Relaxed structures: Pm-3m HfRu(111) on Fd-3m C(111)

1 cell of HfRu(111) on 3 of C(111), with [1-10] along [1-21]; the film is strained by −4.3% and −4.3% in the plane and +4.9% along its normal. The learned potential PET-MAD placed the film on the substrate, for up to three pairs of terminations. DFT then relaxed up to 6 Å on each side of the interface, with the rest of the substrate held and the rest of the film rigid, and the same atoms of each slab alone.

The interface (42 C, 3 H, 7 Hf and 7 Ru atoms), relaxed in r2SCAN+rVV10:
59
Lattice="0 4.3586 0 -3.7747 -2.1793 0 0 0 43.2" pbc="T T F"
H -3.773 0.726 7.599
H -1.257 0.726 7.599
H -2.515 2.905 7.599
C -3.774 0.726 8.699
C -1.258 0.726 8.699
C -2.516 2.905 8.699
C -3.774 -0.727 9.183
C -2.516 1.452 9.183
C -1.258 3.632 9.183
C -2.516 1.452 10.725
C 0 1.452 10.725
C -1.258 3.632 10.725
C -2.516 0 11.238
C -3.774 2.179 11.238
C -1.258 2.179 11.238
C -2.516 0 12.775
C 0 0 12.775
C -1.258 2.179 12.775
C -2.516 -1.453 13.289
C -1.258 0.726 13.289
C 0 2.906 13.289
C -2.516 -1.453 14.83
C -1.258 0.726 14.83
C 0 2.906 14.83
C -1.258 -0.726 15.344
C -2.516 1.453 15.344
C 0 1.453 15.344
C -1.258 -0.726 16.885
C -2.516 1.453 16.885
C 0 1.453 16.885
C -2.516 0 17.398
C 0 0 17.398
C -1.258 2.179 17.398
C -2.519 -0.001 18.946
C -0.001 0 18.947
C -1.253 2.184 18.946
C -1.261 0.73 19.42
C -3.772 0.728 19.468
C -2.515 2.905 19.451
C -1.258 0.729 20.942
C -2.515 -1.449 21.046
C -3.773 0.729 21.1
C -1.265 -0.689 21.505
C -2.482 1.448 21.505
C -0.023 1.429 21.504
Ru -1.261 0.724 23.245
Hf -2.519 -1.454 23.644
Ru -3.765 0.729 24.983
Hf -1.251 0.73 25.825
Ru -2.507 -1.447 26.881
Hf -3.766 0.729 27.762
Ru -1.248 0.729 28.787
Hf -2.507 2.909 29.762
Ru -3.763 0.728 30.736
Hf -1.247 0.728 31.727
Ru -2.503 2.907 32.699
Hf -3.76 0.729 33.741
Ru -1.241 0.727 34.583
Hf -2.502 2.909 35.59

The strained slab of Pm-3m HfRu(111) alone (7 Hf and 7 Ru atoms), relaxed in r2SCAN+rVV10:
14
Lattice="0 4.3586 0 -3.7747 -2.1793 0 0 0 25.6" pbc="T T F"
Ru -1.259 0.733 6.628
Hf -2.513 -1.441 7.313
Ru 0 2.911 8.373
Hf -1.256 0.734 9.249
Ru -2.513 -1.441 10.282
Hf -3.773 0.733 11.212
Ru -1.255 0.735 12.203
Hf -2.514 -1.445 13.178
Ru -3.77 0.734 14.151
Hf -1.254 0.734 15.142
Ru -2.51 -1.447 16.114
Hf -3.767 0.734 17.156
Ru -1.248 0.732 17.998
Hf -2.509 -1.444 19.005
